Relaxed structures: NaMgIrH6

In NaMgIrH6, every Mg atom was replaced by Zn or Cd. Each began in the structure of NaMgIrH6, and the atoms and the lattice relaxed within its symmetry.

NaMgIrH6 (F-43m), relaxed in SCAN (GPAW):
{"group": "F-43m", "cell": {"a": 6.783}, "sites": [["H", "24g", 0.0075, 0.25, 0.25], ["Ir", "4c", 0.25, 0.25, 0.25], ["Mg", "4b", 0, 0, 0.5], ["Na", "4a", 0, 0, 0]]}

NaZnIrH6 (F-43m), unstable to distortion according to a learned potential, relaxed in PBEsol (VASP):
{"group": "F-43m", "cell": {"a": 6.663}, "sites": [["H", "24g", 0.0002, 0.25, 0.25], ["Ir", "4c", 0.25, 0.25, 0.25], ["Na", "4a", 0, 0, 0], ["Zn", "4b", 0, 0, 0.5]]}

NaZnIrH6 (F-43m), unstable to distortion according to a learned potential, relaxed in SCAN (GPAW):
{"group": "F-43m", "cell": {"a": 6.664}, "sites": [["H", "24g", 0.0038, 0.25, 0.25], ["Ir", "4c", 0.25, 0.25, 0.25], ["Na", "4a", 0, 0, 0], ["Zn", "4b", 0, 0, 0.5]]}

NaCdIrH6 (F-43m), relaxed in PBEsol (VASP):
{"group": "F-43m", "cell": {"a": 6.904}, "sites": [["Cd", "4b", 0, 0, 0.5], ["H", "24g", 0.0082, 0.25, 0.25], ["Ir", "4c", 0.25, 0.25, 0.25], ["Na", "4a", 0, 0, 0]]}

NaCdIrH6 (F-43m), relaxed in SCAN (GPAW):
{"group": "F-43m", "cell": {"a": 6.906}, "sites": [["Cd", "4b", 0, 0, 0.5], ["H", "24g", 0.0116, 0.25, 0.25], ["Ir", "4c", 0.25, 0.25, 0.25], ["Na", "4a", 0, 0, 0]]}

NaCdIrH6 (F-43m), held on the lattice of NaMgIrH6, relaxed in r2SCAN (our DFT code):
{"group": "F-43m", "cell": {"a": 6.82}, "sites": [["Cd", "4b", 0, 0, 0.5], ["H", "24g", 0.0073, 0.25, 0.25], ["Ir", "4c", 0.25, 0.25, 0.25], ["Na", "4a", 0, 0, 0]]}

NaCdIrH6 (F-43m), held on the lattice of NaMgIrH6, relaxed in PBEsol (VASP):
{"group": "F-43m", "cell": {"a": 6.789}, "sites": [["Cd", "4b", 0, 0, 0.5], ["H", "24g", 0.0046, 0.25, 0.25], ["Ir", "4c", 0.25, 0.25, 0.25], ["Na", "4a", 0, 0, 0]]}

NaCdIrH6 (F-43m), held on the lattice of NaMgIrH6, relaxed in SCAN (GPAW):
{"group": "F-43m", "cell": {"a": 6.783}, "sites": [["Cd", "4b", 0, 0, 0.5], ["H", "24g", 0.0079, 0.25, 0.25], ["Ir", "4c", 0.25, 0.25, 0.25], ["Na", "4a", 0, 0, 0]]}
